Relaxed structures from a DFT study of the Si vacancy on Si/Ta-terminated CuAl2-type Ta2Si(110)

They can include metastable forms and reference structures, such as a clean host or a free molecule. Learned potentials proposed many of the starting structures, and made any amorphous part.

A slab (Si23Ta36), relaxed in r2SCAN with the first 24 atoms held:
59
Lattice="10.0775 0 0 -5.0135 8.7418 0 0 0 24" pbc="T T F"
Si 0.633 1.093 6.5
Si 5.672 1.093 6.5
Si 1.899 3.278 6.5
Si 6.938 3.278 6.5
Si -1.874 5.464 6.5
Si 3.165 5.464 6.5
Si -0.608 7.649 6.5
Si 4.431 7.649 6.5
Ta -0.62 3.278 7.254
Ta 4.418 3.278 7.254
Ta -3.127 7.649 7.254
Ta 1.912 7.649 7.254
Ta 4.386 0.378 8.68
Ta 9.425 0.378 8.68
Ta 1.918 1.808 8.68
Ta 6.957 1.808 8.68
Ta 1.88 4.749 8.68
Ta 6.918 4.749 8.68
Ta -0.588 6.178 8.68
Ta 4.45 6.178 8.68
Ta -0.62 3.278 10.106
Ta 4.418 3.278 10.106
Ta -3.127 7.649 10.106
Ta 1.912 7.649 10.106
Si 0.622 1.092 10.892
Si 5.665 1.094 10.882
Si 1.898 3.281 10.877
Si 6.941 3.274 10.886
Si -1.868 5.463 10.886
Si 3.179 5.465 10.892
Si 4.436 7.644 10.881
Si -0.612 7.657 10.88
Ta 8.177 1.074 11.649
Ta 0.664 5.483 11.614
Ta 3.141 1.098 11.654
Ta 5.698 5.455 11.665
Ta 0.652 2.569 13.119
Ta 5.612 2.581 13.085
Ta -1.844 3.986 13.097
Ta 3.162 3.976 13.121
Ta 3.165 6.95 13.108
Ta -1.916 6.955 13.083
Ta -4.343 8.335 13.088
Ta 0.654 8.377 13.104
Ta 0.638 5.468 14.326
Ta 3.129 1.139 14.437
Ta 8.2 1.113 14.386
Ta 5.712 5.452 14.445
Si 0.595 1.055 15.301
Si 6.974 3.263 15.299
Si -1.823 5.444 15.315
Si 3.179 5.428 15.339
Si 5.689 1.103 15.391
Si -0.624 7.637 15.438
Ta 1.905 7.644 15.536
Si 4.456 7.653 15.47
Ta 1.698 3.345 15.651
Ta 4.415 3.26 15.729
Ta -3.102 7.625 15.695

A slab (Si23Ta36), relaxed in r2SCAN with the first 24 atoms held:
59
Lattice="10.0775 0 0 -5.0135 8.7418 0 0 0 24" pbc="T T F"
Si 0.633 1.093 6.5
Si 5.672 1.093 6.5
Si 1.899 3.278 6.5
Si 6.938 3.278 6.5
Si -1.874 5.464 6.5
Si 3.165 5.464 6.5
Si -0.608 7.649 6.5
Si 4.431 7.649 6.5
Ta -0.62 3.278 7.254
Ta 4.418 3.278 7.254
Ta -3.127 7.649 7.254
Ta 1.912 7.649 7.254
Ta 4.386 0.378 8.68
Ta 9.425 0.378 8.68
Ta 1.918 1.808 8.68
Ta 6.957 1.808 8.68
Ta 1.88 4.749 8.68
Ta 6.918 4.749 8.68
Ta -0.588 6.178 8.68
Ta 4.45 6.178 8.68
Ta -0.62 3.278 10.106
Ta 4.418 3.278 10.106
Ta -3.127 7.649 10.106
Ta 1.912 7.649 10.106
Si 0.637 1.094 10.887
Si 5.677 1.094 10.877
Si 1.898 3.286 10.88
Si 6.938 3.268 10.877
Si -1.878 5.467 10.879
Si 3.162 5.463 10.882
Si 4.436 7.641 10.886
Si -0.612 7.655 10.882
Ta 3.16 1.115 11.642
Ta 5.678 5.441 11.639
Ta 8.198 1.088 11.652
Ta 0.64 5.468 11.653
Ta 0.624 2.594 13.102
Ta 5.643 2.556 13.092
Ta -1.82 3.965 13.06
Ta 3.146 4.01 13.124
Ta -1.91 6.944 13.097
Ta 3.115 6.946 13.078
Ta -4.361 8.364 13.101
Ta 0.7 8.358 13.074
Ta 3.135 1.095 14.38
Ta 8.191 1.065 14.421
Ta 0.651 5.462 14.436
Ta 5.701 5.507 14.364
Si 0.654 1.072 15.288
Si 6.954 3.297 15.327
Si -1.89 5.49 15.274
Si 4.458 7.625 15.334
Si -0.64 7.669 15.306
Si 5.663 1.056 15.384
Si 3.193 5.502 15.358
Ta 4.468 3.295 15.595
Ta -0.655 3.263 15.702
Ta 1.896 7.656 15.722
Ta 1.894 3.269 15.799

A slab (Si23Ta36), relaxed in r2SCAN with the first 24 atoms held:
59
Lattice="10.0775 0 0 -5.0135 8.7418 0 0 0 24" pbc="T T F"
Si 0.633 1.093 6.5
Si 5.672 1.093 6.5
Si 1.899 3.278 6.5
Si 6.938 3.278 6.5
Si -1.874 5.464 6.5
Si 3.165 5.464 6.5
Si -0.608 7.649 6.5
Si 4.431 7.649 6.5
Ta -0.62 3.278 7.254
Ta 4.418 3.278 7.254
Ta -3.127 7.649 7.254
Ta 1.912 7.649 7.254
Ta 4.386 0.378 8.68
Ta 9.425 0.378 8.68
Ta 1.918 1.808 8.68
Ta 6.957 1.808 8.68
Ta 1.88 4.749 8.68
Ta 6.918 4.749 8.68
Ta -0.588 6.178 8.68
Ta 4.45 6.178 8.68
Ta -0.62 3.278 10.106
Ta 4.418 3.278 10.106
Ta -3.127 7.649 10.106
Ta 1.912 7.649 10.106
Si 0.629 1.095 10.895
Si 5.673 1.092 10.886
Si 1.899 3.278 10.888
Si 6.938 3.278 10.883
Si -1.875 5.465 10.886
Si 3.169 5.461 10.896
Si -0.608 7.649 10.888
Si 4.431 7.649 10.881
Ta 3.153 1.085 11.634
Ta 0.645 5.471 11.634
Ta 8.189 1.092 11.654
Ta 5.686 5.464 11.655
Ta 0.649 2.557 13.129
Ta 5.647 2.574 13.097
Ta -1.849 3.983 13.097
Ta 3.149 3.999 13.13
Ta -1.898 6.927 13.119
Ta 3.151 6.957 13.101
Ta -4.367 8.341 13.101
Ta 0.683 8.372 13.119
Ta 3.162 1.066 14.349
Ta 0.636 5.492 14.348
Ta 8.186 1.103 14.429
Ta 5.69 5.453 14.429
Si 0.679 1.071 15.383
Si 5.648 1.109 15.425
Si 6.938 3.278 15.391
Si -1.849 5.449 15.425
Si 3.12 5.485 15.384
Si -0.608 7.649 15.429
Si 4.431 7.649 15.43
Ta -0.526 3.267 15.529
Ta 4.326 3.29 15.531
Ta -3.113 7.626 15.658
Ta 1.898 7.673 15.657

A slab (Si23Ta36), relaxed in r2SCAN with the first 24 atoms held:
59
Lattice="10.0775 0 0 -5.0135 8.7418 0 0 0 24" pbc="T T F"
Si 0.633 1.093 6.5
Si 5.672 1.093 6.5
Si 1.899 3.278 6.5
Si 6.938 3.278 6.5
Si -1.874 5.464 6.5
Si 3.165 5.464 6.5
Si -0.608 7.649 6.5
Si 4.431 7.649 6.5
Ta -0.62 3.278 7.254
Ta 4.418 3.278 7.254
Ta -3.127 7.649 7.254
Ta 1.912 7.649 7.254
Ta 4.386 0.378 8.68
Ta 9.425 0.378 8.68
Ta 1.918 1.808 8.68
Ta 6.957 1.808 8.68
Ta 1.88 4.749 8.68
Ta 6.918 4.749 8.68
Ta -0.588 6.178 8.68
Ta 4.45 6.178 8.68
Ta -0.62 3.278 10.106
Ta 4.418 3.278 10.106
Ta -3.127 7.649 10.106
Ta 1.912 7.649 10.106
Si 0.621 1.094 10.886
Si 5.683 1.092 10.893
Si 1.9 3.284 10.885
Si 6.937 3.277 10.884
Si -1.879 5.467 10.903
Si 3.171 5.458 10.902
Si -0.607 7.645 10.883
Si 4.429 7.647 10.877
Ta 3.15 1.092 11.568
Ta 0.647 5.465 11.623
Ta 8.193 1.089 11.666
Ta 5.685 5.465 11.679
Ta 0.623 2.562 13.114
Ta 5.638 2.588 13.105
Ta -1.861 3.963 13.106
Ta 3.154 3.989 13.15
Ta -1.869 6.952 13.143
Ta 3.169 6.954 13.11
Ta -4.348 8.334 13.078
Ta 0.671 8.355 13.117
Ta 3.148 1.12 14.218
Ta 0.653 5.471 14.309
Ta 8.197 1.081 14.465
Ta 5.701 5.46 14.471
Si 0.677 1.05 15.337
Si 5.654 1.117 15.357
Si 6.943 3.285 15.437
Si -1.824 5.446 15.364
Si 3.142 5.485 15.384
Si 4.488 7.639 15.41
Ta -0.501 3.251 15.555
Ta 1.811 7.66 15.581
Ta 4.31 3.27 15.671
Ta -2.88 7.723 15.662
Si 3.641 0.963 16.773

A slab (Si23Ta36), relaxed in r2SCAN with the first 24 atoms held:
59
Lattice="10.0775 0 0 -5.0135 8.7418 0 0 0 24" pbc="T T F"
Si 0.633 1.093 6.5
Si 5.672 1.093 6.5
Si 1.899 3.278 6.5
Si 6.938 3.278 6.5
Si -1.874 5.464 6.5
Si 3.165 5.464 6.5
Si -0.608 7.649 6.5
Si 4.431 7.649 6.5
Ta -0.62 3.278 7.254
Ta 4.418 3.278 7.254
Ta -3.127 7.649 7.254
Ta 1.912 7.649 7.254
Ta 4.386 0.378 8.68
Ta 9.425 0.378 8.68
Ta 1.918 1.808 8.68
Ta 6.957 1.808 8.68
Ta 1.88 4.749 8.68
Ta 6.918 4.749 8.68
Ta -0.588 6.178 8.68
Ta 4.45 6.178 8.68
Ta -0.62 3.278 10.106
Ta 4.418 3.278 10.106
Ta -3.127 7.649 10.106
Ta 1.912 7.649 10.106
Si 0.63 1.096 10.901
Si 5.67 1.093 10.885
Si 1.902 3.268 10.882
Si 6.942 3.277 10.901
Si -1.884 5.461 10.882
Si 3.176 5.463 10.89
Si 4.432 7.648 10.885
Si -0.614 7.658 10.89
Ta 3.152 1.09 11.649
Ta 0.647 5.466 11.556
Ta 5.682 5.462 11.649
Ta 8.188 1.087 11.67
Ta 5.644 2.548 13.112
Ta 0.628 2.575 13.127
Ta -1.852 4.011 13.127
Ta 3.155 3.992 13.118
Ta -1.88 6.91 13.117
Ta 3.148 6.956 13.113
Ta -4.371 8.35 13.112
Ta 0.695 8.377 13.114
Ta 0.67 5.509 14.184
Ta 3.145 1.054 14.395
Ta 8.167 1.052 14.442
Ta 5.653 5.438 14.394
Si 0.65 1.132 15.371
Si 5.662 1.097 15.441
Si 6.963 3.314 15.372
Si 3.09 5.458 15.376
Si -0.577 7.582 15.376
Si 4.438 7.642 15.441
Ta 4.331 3.282 15.527
Ta -0.529 3.436 15.535
Ta -3.082 7.574 15.525
Ta 1.919 7.663 15.82
Si 0.729 5.63 16.759
